Relaxed structures from a DFT study of these cases:
- C on O's site with added F near the interface of amorphous HfO2 on amorphous In2O3
- C on O's site near the interface of amorphous HfO2 on amorphous In2O3

They can include metastable forms and reference structures, such as a clean host or a free molecule. Learned potentials proposed many of the starting structures, and made any amorphous part.

A periodic cell (CHf40In52O157, charge +4), relaxed in r2SCAN:
250
Lattice="11 0 0 0 11 0 0 0 26.2338" pbc="T T T"
O 7.718 3.805 0.019
Hf 5.906 5.348 0.336
O 9.602 7.172 0.33
Hf 7.769 8.154 0.295
O 5.867 9.422 0.341
In 1.962 5.612 0.385
O 4.099 6.286 0.483
In 9.816 0.261 0.594
O 1.07 0.865 0.613
O 10.788 4.587 0.602
O 7.729 0.974 0.685
O 2.66 3.662 0.975
In 4.125 8.263 1.005
O 2.618 9.657 1.154
In 5.788 0.346 1.407
In 0.773 2.855 1.538
O 3.838 1.31 1.601
O 6.92 6.847 1.575
O 8.767 9.499 1.628
In 10.859 8.428 1.793
O 9.913 1.921 1.986
In 7.987 2.848 1.956
O 1.429 6.989 1.972
O 5.683 4.648 2.202
In 10.112 5.47 2.457
In 2.266 0.167 2.554
O 6.186 2.108 2.58
In 4.22 3.178 2.621
O 0.86 4.541 3.076
O 4.289 7.591 3.117
O 0.326 10.181 3.165
O 8.619 4.275 3.346
O 5.853 10.368 3.338
O 1.37 1.876 3.426
In 6.043 6.374 3.399
O 9.991 7.298 3.397
In 7.947 9.754 3.517
In 2.329 6.37 3.702
In 10.381 1.116 3.914
O 8.324 0.776 4.034
O 3.489 4.616 4.071
O 7.001 8.046 4.279
In 6.264 1.179 4.474
O 3.034 10.661 4.505
O 4.384 2.234 4.556
In 4.484 9.148 4.58
In 1.479 3.602 4.811
O 2.375 8.086 5.008
In 8.745 7.331 5.147
In 0.699 9.335 5.097
O 9.368 9.451 5.115
O 6.357 5.542 5.313
O 10.533 2.653 5.381
In 8.69 3.719 5.498
In 4.947 4.01 5.626
O 1.569 5.646 5.643
O 6.874 2.771 5.781
O 9.442 5.571 5.885
In 3.503 1.04 6.098
O 5.471 0.119 6.257
O 2.037 2.534 6.547
O 4.716 8.307 6.545
In 2.932 7.068 6.785
C 0.854 10.787 6.786
O 10.901 8.322 6.895
In 0.058 6.109 7.027
O 4.197 5.421 7.144
In 6.048 6.607 7.128
O 7.86 7.866 7.069
In 9.042 9.708 7.167
O 4.561 2.676 7.298
O 10.79 0.224 7.378
O 1.977 10.889 7.383
In 6.464 1.74 7.584
In 0.099 2.515 7.608
O 9.039 2.904 7.619
O 0.999 4.451 8.094
In 5.618 9.722 8.087
O 7.537 10.945 8.06
In 3.02 3.819 8.184
O 1.797 7.037 8.487
O 7.174 5.268 8.63
O 4.347 0.238 8.849
O 10.118 6.558 8.856
O 5.942 7.793 8.941
In 8.164 7.19 9.106
In 0.354 8.486 9.053
O 9.347 9.252 9.271
O 1.191 2.063 9.414
In 8.568 3.639 9.478
O 6.491 2.443 9.556
In 2.434 0.445 9.664
In 0.8 5.594 9.918
O 3.795 4.322 10.032
In 5.826 4.488 10.072
In 8.253 10.866 10.19
O 10.325 4.217 10.348
O 1.369 9.836 10.305
O 6.266 10.034 10.361
O 9.156 1.714 10.648
In 5.335 0.952 10.704
O 0.384 7.412 11.053
In 5.534 8.072 11.055
In 0.106 2.505 11.195
O 7.848 7.439 11.155
O 3.487 7.49 11.202
O 7.607 4.207 11.345
O 3.421 1.211 11.391
O 5.65 5.975 11.568
O 1.619 4.914 11.731
In 9.646 8.163 11.922
In 1.933 8.605 11.936
In 3.623 5.497 11.993
O 8.865 10.111 12.085
O 6.75 0.97 12.22
In 8.128 2.535 12.493
In 7.517 5.895 12.65
O 0.862 1.397 12.852
O 10.123 3.478 12.952
In 2.93 2.303 13.13
O 4.417 3.732 13.064
In 0.081 5.292 13.102
O 5.769 8.659 13.093
O 9.441 6.616 13.333
O 0.156 8.932 13.32
In 7.076 10.217 13.356
O 3.092 9.117 13.563
In 10.241 10.785 13.568
O 9.136 1.46 14.065
O 3.914 6.113 14.129
O 7.088 3.331 14.195
O 1.522 3.813 14.243
O 6.662 5.947 14.526
O 3.619 1.04 14.645
Hf 0.04 2.511 14.666
Hf 4.476 8.098 14.708
O 8.799 9.306 14.689
Hf 5.361 4.27 14.809
O 0.718 6.359 14.793
In 2.213 10.47 14.846
O 6.836 0.319 15.161
O 0.41 0.454 15.242
Hf 10.469 7.978 15.244
Hf 2.417 5.49 15.539
Hf 7.892 2.165 15.7
O 9.613 3.575 15.669
O 6.201 8.423 15.72
O 1.215 8.813 15.721
O 3.56 3.836 15.904
O 3.836 9.738 16.098
Hf 4.891 0.612 16.24
O 9.186 6.494 16.242
O 5.864 2.569 16.327
O 3.349 7.16 16.326
Hf 7.122 6.816 16.419
Hf 8.06 10.021 16.534
O 9.102 0.783 16.643
O 0.855 2.411 16.638
O 5.687 5.335 16.683
O 10.025 9.286 16.937
Hf 9.357 4.712 17.304
O 1.737 5.037 17.377
Hf 2.305 8.526 17.393
Hf 0.061 0.743 17.475
O 8.012 3.207 17.535
O 6.247 10.708 17.5
O 3.622 1.163 17.658
Hf 2.539 3.103 17.673
O 7.755 8.34 17.738
O 1.488 10.386 17.919
Hf 6.213 3.983 18.019
O 0.681 7.461 18.083
O 7.625 5.614 18.236
O 4.365 3.457 18.562
O 10.592 4.457 18.791
Hf 9.993 8.604 18.881
O 8.502 10.322 18.851
O 1.466 1.662 18.989
O 10.037 1.581 19.073
O 3.183 9.05 19.203
Hf 6.572 9.666 19.153
Hf 1.204 5.821 19.344
Hf 2.913 0.151 19.398
O 5.818 7.844 19.373
O 3.14 6.258 19.558
O 2.106 3.887 19.653
O 9.04 7.202 19.902
O 4.966 10.743 19.912
Hf 0.209 2.939 20.147
O 6.13 4.457 20.094
Hf 7.137 6.397 20.195
O 10.532 9.938 20.277
Hf 8.931 0.591 20.459
Hf 4.086 3.689 20.534
Hf 4.024 7.659 20.493
O 7.217 1.817 20.628
O 0.472 7.46 20.581
O 3.673 1.718 20.81
O 7.192 10.261 21.087
O 0.271 4.92 21.192
O 1.943 10.764 21.24
O 8.428 5.143 21.285
O 9.574 2.499 21.395
Hf 5.626 0.801 21.515
O 5.482 6.637 21.474
Hf 0.866 9.106 21.73
Hf 9.906 6.54 21.821
Hf 7.458 3.515 21.856
O 1.084 2.472 22.009
O 3.2 4.737 21.995
O 7.815 7.596 22.013
O 2.79 8.105 22.022
O 5.386 2.876 22.178
O 9.351 0.13 22.41
O 10.04 8.521 22.644
O 4.29 10.936 22.744
Hf 2.499 1.082 22.816
Hf 8.09 9.543 22.901
Hf 1.347 4.452 22.989
O 0.733 6.494 23.148
O 6.47 4.825 23.233
Hf 10.275 1.796 23.295
Hf 6.429 6.861 23.352
O 6.831 0.384 23.55
O 8.278 2.941 23.607
Hf 4.465 4.412 23.633
O 6.168 8.898 23.608
O 3.012 2.833 23.811
O 1.196 9.058 23.829
O 0.846 0.613 23.867
O 9.325 6.253 23.9
O 4.508 6.478 23.871
Hf 2.621 7.333 23.957
O 10.872 3.632 24.101
O 2.507 5.227 24.521
Hf 5.051 10.329 24.525
Hf 10.501 7.857 24.681
O 8.615 8.977 24.806
O 3.174 0.439 24.855
O 9.358 1.189 25.025
Hf 7.402 1.77 25.035
O 3.551 8.898 25.034
In 9.371 4.646 25.203
O 6.895 6.674 25.348
O 5.021 3.827 25.506
Hf 1.75 10.187 25.529
O 5.493 1.088 25.606
O 1.301 7.333 25.595
In 3.566 2.241 25.863
O 10.888 9.532 26.186

A periodic cell (CHf40In52O157, charge +4), relaxed in r2SCAN:
250
Lattice="11 0 0 0 11 0 0 0 26.2338" pbc="T T T"
Hf 7.747 8.168 0.18
In 1.869 5.631 0.33
O 9.546 7.155 0.332
O 5.849 9.492 0.255
Hf 5.68 5.447 0.35
In 9.813 0.299 0.54
O 3.94 6.385 0.538
O 1.092 0.856 0.591
O 10.871 4.598 0.631
O 7.742 0.985 0.675
O 2.666 3.704 1.04
In 4.239 8.342 1.14
O 2.586 9.596 1.132
In 5.796 0.37 1.376
In 0.796 2.842 1.537
O 8.705 9.517 1.533
O 3.805 1.275 1.597
O 6.686 7.165 1.664
In 10.779 8.578 1.818
O 9.959 1.913 1.94
In 8.011 2.865 1.999
O 1.101 6.942 2.004
O 5.585 4.643 2.177
In 10.243 5.698 2.429
In 2.185 0.13 2.487
O 6.169 2.053 2.587
In 4.226 3.075 2.709
O 8.473 4.734 2.978
O 4.093 7.624 3.162
O 0.29 10.148 3.218
O 5.821 10.18 3.206
O 0.889 4.739 3.325
In 7.688 9.069 3.265
O 1.398 1.894 3.396
In 6.724 5.91 3.389
O 9.617 7.562 3.412
In 2.436 6.333 3.542
In 10.286 1.188 3.968
O 8.357 2.06 4.016
O 3.417 4.488 4.291
O 2.869 10.348 4.441
In 6.543 0.977 4.488
O 4.502 2.03 4.562
O 6.995 7.614 4.567
In 4.61 9.034 4.623
O 8.088 10.434 4.781
In 1.518 3.525 4.881
In 0.946 9.408 5.149
O 1.914 7.467 5.228
O 10.565 2.922 5.321
O 6.612 5.028 5.335
In 8.482 3.616 5.437
In 9.032 7.323 5.451
O 10.568 0.218 5.811
In 4.976 3.759 5.758
In 3.474 0.822 5.925
O 9.441 5.413 5.896
O 6.808 2.429 6.126
O 5.331 10.743 6.128
O 1.936 2.117 6.445
O 10.421 8.608 6.434
O 4.647 8.023 6.499
In 8.894 10.101 6.642
In 6.18 6.491 6.934
In 2.868 6.698 6.923
O 2.218 10 6.965
O 1.598 4.795 7.118
O 7.769 8.023 7.1
In 0.01 1.806 7.168
O 4.418 5.293 7.151
O 4.324 2.424 7.324
O 9.38 3.072 7.601
In 10.543 4.997 7.557
In 6.127 1.458 7.804
In 5.6 9.47 7.899
C 1.733 10.671 7.921
O 0.448 10.719 8.104
O 7.614 10.894 8.113
In 2.848 3.486 8.319
O 7.327 5.319 8.544
O 1.896 7.304 8.633
O 10.197 6.725 8.69
In 0.245 8.601 8.793
O 4.713 0.126 8.927
O 5.941 7.775 9.023
In 8.178 7.311 9.114
O 1.414 2.19 9.291
In 8.593 3.524 9.469
O 6.524 2.526 9.57
O 9.415 9.115 9.648
O 10.66 4.332 9.672
In 2.552 0.373 9.808
O 3.828 4.406 9.926
In 5.878 4.627 9.94
In 1.127 5.892 9.958
In 8.394 10.874 10.184
O 1.361 9.73 10.416
O 9.304 1.803 10.582
In 5.49 0.965 10.824
O 6.472 10.065 10.833
In 0.328 2.808 11.062
In 5.551 8.054 11.123
O 7.769 4.33 11.244
O 7.85 7.423 11.184
O 3.459 7.388 11.259
O 3.541 1.216 11.385
O 0.389 7.13 11.446
O 1.662 4.701 11.607
O 5.688 5.929 11.581
In 9.643 8.286 11.855
In 3.673 5.416 12.009
In 1.927 8.564 12.015
O 8.906 10.266 12.139
O 6.765 1.228 12.385
In 8.235 2.685 12.458
O 10.195 3.687 12.733
In 7.567 5.942 12.701
O 0.963 1.638 12.762
In 0.133 5.515 13.012
In 2.966 2.322 13.121
O 4.456 3.717 13.072
O 5.793 8.634 13.157
In 7.029 10.293 13.223
O 0.151 9.024 13.316
O 9.422 6.786 13.407
O 3.139 9.113 13.585
In 10.201 10.845 13.655
O 9.234 1.641 14.014
O 3.947 6.107 14.146
O 7.171 3.527 14.166
O 1.536 3.997 14.221
O 3.649 1.053 14.61
Hf 0.103 2.653 14.588
O 6.636 6.073 14.55
Hf 4.523 8.116 14.75
O 8.792 9.383 14.68
Hf 5.374 4.351 14.817
O 0.757 6.474 14.756
In 2.242 10.489 14.83
O 6.867 0.385 15.114
O 0.48 0.573 15.16
Hf 10.445 8.034 15.196
Hf 2.414 5.545 15.53
Hf 7.919 2.254 15.626
O 9.666 3.693 15.603
O 1.2 8.88 15.711
O 6.221 8.497 15.801
O 3.564 3.882 15.895
O 3.86 9.789 16.097
Hf 4.914 0.664 16.209
O 5.89 2.644 16.262
O 9.205 6.567 16.255
O 3.347 7.216 16.331
Hf 7.141 6.873 16.443
Hf 8.056 10.101 16.5
O 9.124 0.86 16.564
O 0.876 2.486 16.581
O 5.697 5.389 16.698
O 10.037 9.398 16.905
Hf 9.394 4.769 17.273
Hf 0.077 0.81 17.413
O 1.735 5.095 17.37
Hf 2.28 8.579 17.378
O 8.044 3.268 17.468
O 6.254 10.773 17.478
O 3.647 1.224 17.629
Hf 2.555 3.157 17.647
O 7.82 8.401 17.759
O 1.514 10.463 17.869
Hf 6.241 4.024 18.006
O 0.661 7.522 18.094
O 7.649 5.652 18.234
O 4.385 3.509 18.539
O 10.604 4.496 18.78
Hf 9.932 8.656 18.817
O 8.482 10.414 18.812
O 1.476 1.72 18.942
O 10.056 1.615 19.032
Hf 6.568 9.717 19.126
O 3.16 9.089 19.198
Hf 1.208 5.869 19.343
Hf 2.916 0.2 19.365
O 5.831 7.88 19.356
O 2.117 3.931 19.641
O 3.152 6.288 19.569
O 9.06 7.226 19.896
O 4.96 10.775 19.89
Hf 0.222 2.976 20.119
O 6.137 4.501 20.08
Hf 7.148 6.438 20.19
O 10.51 9.95 20.237
Hf 8.938 0.636 20.422
Hf 4.083 3.734 20.508
Hf 4.031 7.707 20.48
O 7.211 1.846 20.598
O 0.507 7.465 20.612
O 3.673 1.761 20.777
O 7.187 10.284 21.058
O 0.272 4.947 21.185
O 1.931 10.808 21.206
O 8.425 5.176 21.285
O 9.582 2.529 21.351
Hf 5.617 0.835 21.499
O 5.486 6.682 21.486
Hf 0.858 9.142 21.695
Hf 7.454 3.539 21.831
Hf 9.909 6.569 21.807
O 1.085 2.511 21.999
O 3.196 4.762 21.999
O 7.813 7.627 21.997
O 2.802 8.128 22.019
O 5.377 2.904 22.157
O 9.347 0.159 22.373
O 10.037 8.55 22.623
O 4.274 10.965 22.716
Hf 2.488 1.109 22.803
Hf 8.073 9.582 22.862
Hf 1.329 4.48 22.983
O 6.467 4.827 23.225
O 0.694 6.505 23.176
Hf 10.264 1.825 23.262
Hf 6.452 6.858 23.346
O 6.809 0.392 23.522
O 8.273 2.921 23.55
Hf 4.46 4.42 23.612
O 6.179 8.893 23.628
O 0.839 0.633 23.836
O 3.014 2.849 23.826
O 1.187 9.072 23.795
O 9.278 6.285 23.904
O 4.532 6.477 23.916
Hf 2.641 7.367 23.949
O 10.849 3.666 24.1
O 2.495 5.253 24.514
Hf 5.054 10.367 24.501
Hf 10.504 7.878 24.647
O 8.621 9.001 24.768
O 3.168 0.453 24.855
O 9.354 1.194 24.978
Hf 7.414 1.821 25.043
O 3.551 8.927 24.983
In 9.371 4.688 25.241
O 6.856 6.625 25.395
O 4.962 3.908 25.534
Hf 1.771 10.157 25.501
O 5.488 1.16 25.58
O 1.299 7.39 25.581
In 3.546 2.256 25.881
O 7.771 3.723 26.212
O 10.871 9.556 26.157

A periodic cell (CHf40In52O157, charge +4), relaxed in r2SCAN:
250
Lattice="11 0 0 0 11 0 0 0 26.2338" pbc="T T T"
Hf 5.678 5.276 0.211
Hf 7.824 8.193 0.235
O 9.571 7.109 0.348
O 5.855 9.494 0.286
In 1.933 5.572 0.404
O 10.862 4.555 0.533
O 4.005 6.322 0.473
In 9.833 0.254 0.587
O 1.154 0.826 0.628
O 7.729 0.96 0.715
O 2.681 3.647 1.054
In 4.308 8.243 1.18
O 2.662 9.557 1.218
In 5.774 0.345 1.445
In 0.782 2.853 1.645
O 8.787 9.53 1.575
O 3.816 1.277 1.681
O 6.773 7.488 1.866
In 10.946 8.573 1.895
O 9.961 1.858 1.974
In 8.011 2.841 1.991
O 5.656 4.635 2.068
O 1.223 6.864 2.085
In 10.232 5.66 2.283
In 2.207 0.15 2.545
O 6.17 2.048 2.623
In 4.268 3.107 2.77
O 8.454 4.737 2.988
O 0.763 4.498 3.137
O 4.166 7.422 3.156
In 6.683 5.988 3.299
O 9.783 7.487 3.297
In 7.61 9.119 3.265
O 0.421 10.108 3.299
O 5.764 10.193 3.351
O 1.347 1.832 3.506
In 2.319 6.287 3.797
In 10.242 1.132 4.046
O 8.359 2.106 4.018
O 3.413 4.444 4.278
In 6.6 1.049 4.563
O 7.283 7.568 4.648
In 4.334 8.919 4.585
O 8.389 10.514 4.635
O 2.963 10.562 4.635
O 4.593 2.112 4.671
In 1.444 3.514 4.894
O 6.432 5.084 5.143
In 8.476 3.808 5.244
In 9.32 7.458 5.292
O 2.397 7.924 5.263
In 1.112 9.633 5.332
O 10.465 2.969 5.459
O 1.335 5.549 5.742
O 10.826 0.266 5.885
In 4.969 3.811 5.9
O 9.129 5.609 6.011
In 3.626 0.965 6.094
O 6.923 2.714 6.191
O 5.8 0.108 6.327
O 4.903 8.091 6.408
O 10.551 8.657 6.444
In 6.452 6.661 6.559
In 9.017 10.211 6.606
O 1.924 2.245 6.652
In 2.805 6.626 7.015
In 10.777 5.214 7.219
O 7.768 8.497 7.166
In 10.816 1.862 7.343
O 4.585 5.421 7.33
O 4.457 2.393 7.531
O 1.521 10.189 7.696
O 3.688 10.446 7.722
In 5.81 9.522 7.758
In 6.525 1.616 7.87
O 8.979 0.767 7.966
O 9.757 3.555 7.958
O 1.685 4.84 8.246
O 7.348 5.663 8.345
C 2.59 10.448 8.356
In 2.759 3.122 8.543
O 10.245 6.755 8.618
O 1.969 7.504 8.679
In 0.264 8.671 8.758
In 8.196 7.495 9.042
O 5.854 7.957 9.104
O 6.551 10.972 9.172
In 5.589 5.047 9.283
O 1.162 1.985 9.444
O 6.599 3.049 9.431
In 8.61 3.924 9.637
O 9.409 9.243 9.569
In 1.039 5.899 9.912
In 8.491 0.162 10.032
O 4.026 3.886 10.112
In 2.148 0.324 10.367
O 10.365 4.69 10.532
O 9.269 2.003 10.708
O 0.922 9.731 10.694
In 5.328 2.4 11.13
O 7.776 7.545 11.11
In 5.325 7.978 11.056
In 0.211 2.872 11.181
O 5.584 5.891 11.266
O 3.313 7.285 11.269
O 0.303 7.146 11.413
O 3.554 1.302 11.466
O 7.676 4.323 11.512
O 1.693 4.656 11.635
In 9.592 8.372 11.766
O 6.74 1.192 12.049
In 3.666 5.276 11.95
O 8.762 10.325 12.029
In 1.815 8.44 12.085
In 8.244 2.66 12.564
In 7.443 6.054 12.586
O 0.859 1.421 12.701
In 10.905 5.508 12.787
O 5.712 8.787 12.923
O 4.579 3.51 12.96
O 10.199 3.597 13.037
In 6.982 10.406 13.229
In 2.868 2.259 13.25
O 9.306 6.854 13.344
O 0.086 8.987 13.337
In 10.23 10.855 13.509
O 3.097 9.014 13.592
O 3.864 5.938 14.037
O 9.153 1.517 14.093
O 1.622 3.716 14.248
O 7.127 3.393 14.301
O 6.424 6.078 14.403
O 3.616 0.935 14.649
O 0.669 6.299 14.63
Hf 4.516 7.973 14.644
O 8.789 9.386 14.634
Hf 0.043 2.564 14.666
Hf 5.357 4.262 14.814
In 2.191 10.376 14.867
O 6.812 0.343 15.106
Hf 10.375 7.938 15.131
O 0.44 0.482 15.19
Hf 2.34 5.425 15.445
O 6.222 8.453 15.569
O 9.625 3.537 15.745
O 1.156 8.735 15.714
Hf 7.895 2.141 15.751
O 3.586 3.804 15.872
O 3.824 9.67 16.13
Hf 4.888 0.569 16.248
O 9.099 6.426 16.166
O 3.35 7.099 16.207
O 5.868 2.521 16.371
Hf 7.1 6.816 16.376
Hf 8.044 9.96 16.471
O 9.11 0.713 16.644
O 0.865 2.413 16.64
O 5.736 5.289 16.636
O 9.909 9.059 16.92
Hf 9.331 4.709 17.334
O 1.752 5.013 17.335
Hf 2.334 8.481 17.334
Hf 0.07 0.756 17.457
O 6.278 10.719 17.48
O 3.592 1.121 17.643
O 8.021 3.173 17.594
Hf 2.551 3.077 17.652
O 7.528 8.315 17.675
O 1.417 10.31 17.912
Hf 6.222 3.959 18.028
O 0.744 7.407 18.105
O 7.605 5.611 18.24
O 4.369 3.437 18.54
O 10.601 4.449 18.792
Hf 10.114 8.579 18.924
O 8.537 10.211 18.863
O 1.458 1.615 18.98
O 10.028 1.549 19.056
Hf 6.578 9.628 19.121
O 3.156 8.971 19.2
Hf 1.231 5.784 19.341
Hf 2.891 0.093 19.387
O 5.806 7.825 19.462
O 2.101 3.842 19.624
O 3.188 6.164 19.607
O 9.05 7.21 19.874
O 4.945 10.702 19.87
Hf 0.205 2.906 20.14
O 6.118 4.448 20.09
Hf 7.137 6.384 20.216
O 10.576 9.936 20.321
Hf 8.925 0.544 20.44
Hf 4.071 3.674 20.505
Hf 4.027 7.607 20.532
O 7.209 1.779 20.616
O 0.485 7.445 20.593
O 3.674 1.688 20.767
O 7.166 10.229 21.075
O 0.285 4.905 21.189
O 1.985 10.708 21.247
O 8.423 5.122 21.296
O 9.57 2.468 21.37
Hf 5.589 0.768 21.467
O 5.495 6.587 21.556
Hf 7.462 3.468 21.85
Hf 9.901 6.524 21.831
Hf 0.889 9.075 21.773
O 1.083 2.438 21.994
O 3.179 4.697 21.991
O 7.819 7.569 22.006
O 5.367 2.862 22.144
O 2.8 8.024 22.075
O 9.318 0.103 22.392
O 10.047 8.495 22.655
O 4.305 10.921 22.744
Hf 2.491 1.045 22.828
Hf 8.063 9.527 22.896
Hf 1.323 4.418 22.999
O 0.659 6.446 23.212
Hf 10.258 1.748 23.282
O 6.496 4.742 23.3
Hf 6.513 6.775 23.408
O 6.837 0.296 23.599
O 8.259 2.834 23.566
Hf 4.451 4.343 23.58
O 6.2 8.807 23.679
O 0.834 0.555 23.83
O 2.98 2.792 23.829
O 9.215 6.249 23.907
O 1.212 8.996 23.86
O 4.583 6.38 23.979
Hf 2.675 7.291 24.023
O 10.822 3.606 24.062
O 2.5 5.194 24.516
Hf 5.079 10.31 24.547
Hf 10.525 7.812 24.689
O 8.672 8.988 24.798
O 3.17 0.384 24.865
O 9.366 1.152 25.024
O 3.577 8.857 25.035
Hf 7.4 1.741 25.076
In 9.352 4.613 25.205
O 4.929 3.754 25.477
O 6.877 6.619 25.515
O 5.469 1.1 25.622
O 1.321 7.312 25.635
Hf 1.817 10.082 25.581
In 3.48 2.172 25.925
O 7.721 3.705 26.203
O 10.922 9.498 26.212

A periodic cell (CHf40In52O157, charge +4), relaxed in r2SCAN:
250
Lattice="11 0 0 0 11 0 0 0 26.2338" pbc="T T T"
O 7.701 3.692 0.011
O 9.464 6.888 0.187
Hf 7.735 8.061 0.237
O 4.126 6.215 0.339
O 5.765 9.347 0.322
O 10.907 4.447 0.369
Hf 5.873 5.241 0.352
In 2.041 5.435 0.364
In 9.749 0.116 0.648
O 1.052 0.788 0.595
O 7.712 0.932 0.734
O 2.688 3.526 1.081
In 4.107 8.132 1.07
O 2.498 9.502 1.158
In 5.83 0.19 1.504
O 8.533 9.433 1.542
In 0.705 2.803 1.604
O 6.836 6.831 1.551
O 3.841 1.139 1.657
In 0.59 8.419 1.739
In 10.036 5.566 1.94
O 9.905 1.735 2.038
O 1.968 6.843 1.988
In 7.963 2.758 2.092
O 5.516 4.527 2.208
In 2.173 0.162 2.506
O 6.136 1.911 2.681
In 4.222 2.961 2.813
O 8.424 4.676 2.879
O 0.561 4.507 2.99
O 10.242 7.367 2.968
O 4.574 7.52 3.127
O 0.481 9.999 3.179
In 6.709 5.873 3.362
O 6.006 10.146 3.446
O 1.382 1.877 3.469
In 7.929 9.148 3.461
In 2.902 6.34 3.711
In 10.215 1.161 4.09
O 8.284 2.126 4.129
O 3.332 4.434 4.368
O 7.855 7.369 4.445
O 3.039 10.457 4.479
In 4.581 8.994 4.648
In 6.541 1 4.672
O 4.515 2.089 4.736
In 1.282 3.67 4.794
O 8.424 10.604 4.829
In 10.194 6.793 4.922
In 1.224 9.532 5.168
O 6.45 5.025 5.254
O 2.62 7.78 5.27
O 10.439 2.885 5.434
In 8.434 3.602 5.617
O 0.019 0.202 5.758
O 0.823 5.633 5.777
In 4.915 3.808 5.978
In 3.401 0.962 6.082
O 9.012 5.587 6.125
O 10.679 8.448 6.061
O 5.404 7.969 6.236
O 6.783 2.516 6.309
In 7.12 6.71 6.38
O 5.53 10.937 6.398
O 1.872 2.509 6.586
In 9.32 9.962 6.585
In 2.462 6.505 7.004
In 10.962 1.786 7.298
O 4.16 5.258 7.377
O 7.918 8.508 7.39
O 4.328 2.359 7.537
O 1.635 9.988 7.538
In 10.513 5.083 7.562
O 9.393 3.304 7.747
C 2.721 10.647 7.741
In 5.936 9.337 7.757
In 6.162 1.459 7.975
O 9.758 0.268 8.155
O 1.491 4.881 8.258
O 7.312 5.726 8.442
In 2.804 3.329 8.512
O 10.347 6.93 8.592
O 2.029 7.501 8.759
O 3.275 10.772 8.863
In 0.452 8.852 8.965
O 6.804 10.811 9.066
In 5.321 5.652 9.176
In 8.396 7.445 9.175
O 5.435 7.875 9.157
O 1.235 2.089 9.388
O 6.472 2.961 9.355
In 8.356 3.83 9.535
O 9.562 9.151 9.884
In 8.688 0.105 10
In 1.024 6.026 9.956
O 3.998 4.223 10.097
O 10.255 4.66 10.05
In 2.122 0.615 10.628
O 9.234 2.021 10.676
O 1.134 9.873 10.731
In 0.149 3.017 11.044
In 5.373 2.806 11.133
O 7.649 7.604 11.13
In 5.215 8.108 11.169
O 5.514 6.039 11.376
O 3.203 7.372 11.358
O 3.702 1.55 11.463
O 7.481 4.282 11.461
O 0.214 7.195 11.483
O 1.569 4.761 11.62
In 9.441 8.385 11.936
In 3.58 5.409 12.005
O 6.622 1.409 12.08
O 8.605 10.387 12.132
In 1.72 8.514 12.192
O 1.024 1.595 12.481
In 8.243 2.7 12.523
In 7.359 6.035 12.567
O 10.176 3.68 12.918
In 10.938 5.587 12.923
O 4.54 3.716 13.006
O 5.628 8.922 13.014
In 6.718 10.657 13.129
In 2.898 2.392 13.251
O 9.223 6.79 13.369
O 10.978 9.021 13.393
O 3.044 9.136 13.627
In 9.964 10.793 13.727
O 9.15 1.633 14.074
O 3.852 6.084 14.109
O 1.57 3.853 14.24
O 7.106 3.467 14.285
O 6.488 6.106 14.466
Hf 0.023 2.644 14.626
O 3.611 1.045 14.66
O 0.674 6.407 14.702
Hf 5.356 4.359 14.85
Hf 4.436 8.113 14.755
O 8.751 9.298 14.752
In 2.174 10.502 14.905
O 6.802 0.404 15.107
O 0.405 0.574 15.067
Hf 10.386 8.004 15.259
Hf 2.344 5.499 15.497
Hf 7.866 2.234 15.727
O 9.633 3.632 15.708
O 6.159 8.484 15.71
O 1.158 8.837 15.722
O 3.554 3.871 15.879
O 3.809 9.753 16.125
O 9.142 6.516 16.247
Hf 4.864 0.648 16.27
O 3.299 7.184 16.29
O 5.846 2.594 16.369
Hf 7.096 6.866 16.4
Hf 8.005 10.048 16.513
O 9.086 0.801 16.584
O 0.848 2.412 16.602
O 5.689 5.368 16.68
O 9.994 9.346 16.955
Hf 9.325 4.755 17.343
O 1.684 5.048 17.345
Hf 2.245 8.53 17.397
Hf 0.023 0.773 17.459
O 6.222 10.738 17.488
O 8.004 3.229 17.565
O 3.598 1.194 17.674
Hf 2.505 3.122 17.671
O 7.715 8.362 17.711
O 1.476 10.423 17.858
Hf 6.191 4.001 18.034
O 0.621 7.465 18.076
O 7.583 5.643 18.234
O 4.33 3.498 18.545
O 10.566 4.453 18.802
O 8.455 10.333 18.845
Hf 9.939 8.614 18.875
O 1.431 1.67 18.971
O 10.009 1.564 19.061
Hf 6.529 9.67 19.149
O 3.118 9.059 19.201
Hf 1.174 5.818 19.346
Hf 2.874 0.148 19.407
O 5.78 7.849 19.359
O 3.095 6.297 19.519
O 2.082 3.889 19.634
O 8.994 7.203 19.888
O 4.931 10.721 19.921
O 6.103 4.427 20.097
Hf 0.184 2.921 20.157
Hf 7.092 6.389 20.209
O 10.506 9.921 20.267
Hf 8.902 0.569 20.462
Hf 4.07 3.645 20.531
Hf 3.979 7.669 20.496
O 7.188 1.78 20.633
O 0.45 7.428 20.587
O 3.634 1.686 20.811
O 7.162 10.221 21.085
O 0.255 4.893 21.19
O 8.403 5.097 21.233
O 1.906 10.732 21.234
O 9.553 2.449 21.4
O 5.426 6.623 21.444
Hf 5.613 0.753 21.558
Hf 0.826 9.071 21.74
Hf 9.865 6.496 21.799
Hf 7.437 3.478 21.861
O 1.073 2.423 21.985
O 3.171 4.68 21.972
O 7.752 7.555 21.994
O 2.739 8.07 22.039
O 5.358 2.825 22.172
O 9.319 0.072 22.403
O 9.997 8.462 22.621
Hf 2.493 1.06 22.812
O 4.25 10.889 22.753
Hf 8.056 9.492 22.9
Hf 1.317 4.396 22.983
O 6.429 4.789 23.181
O 0.691 6.441 23.189
Hf 10.232 1.719 23.314
Hf 6.364 6.821 23.347
O 6.782 0.348 23.547
O 8.245 2.883 23.617
Hf 4.427 4.358 23.623
O 6.149 8.856 23.638
O 2.983 2.788 23.82
O 9.259 6.171 23.806
O 4.443 6.442 23.8
O 0.835 0.542 23.856
O 1.117 8.977 23.851
O 10.818 3.568 24.018
Hf 2.575 7.291 23.991
O 2.494 5.165 24.502
Hf 5.019 10.282 24.566
Hf 10.458 7.733 24.678
O 8.617 8.892 24.786
O 3.162 0.414 24.877
O 9.329 1.089 25.042
O 3.469 8.874 25.017
Hf 7.379 1.731 25.107
In 9.297 4.564 25.118
O 6.813 6.563 25.317
O 5.015 3.746 25.472
Hf 1.687 10.186 25.468
O 5.491 1.007 25.664
O 1.236 7.219 25.689
In 3.593 2.166 25.938
O 10.856 9.406 26.225
